Relaxed structures from a DFT study of a 4-layer stack of InSe in AbbA BccB AbbA BccB stacking; sites lettered from the bottom, anions in capitals

They can include metastable forms, forms that only their symmetry keeps from distorting, and reference structures, such as a clean host or a free molecule. Many lattices were held, and may come from another functional.

A free-standing sheet (8 In and 8 Se atoms), relaxed in optB86b-vdW:
16
Lattice="3.4831 -2.011 0 3.4831 2.011 0 0 0 46" pbc="T T F"
Se 0 0 7.664
In 2.322 0 8.968
In 2.322 0 11.767
Se 0 0 13.074
Se 2.322 0 16.086
In 4.644 0 17.39
In 4.644 0 20.189
Se 2.322 0 21.494
Se 0 0 24.503
In 2.322 0 25.81
In 2.322 0 28.609
Se 0 0 29.916
Se 2.322 0 32.928
In 4.644 0 34.233
In 4.644 0 37.032
Se 2.322 0 38.336
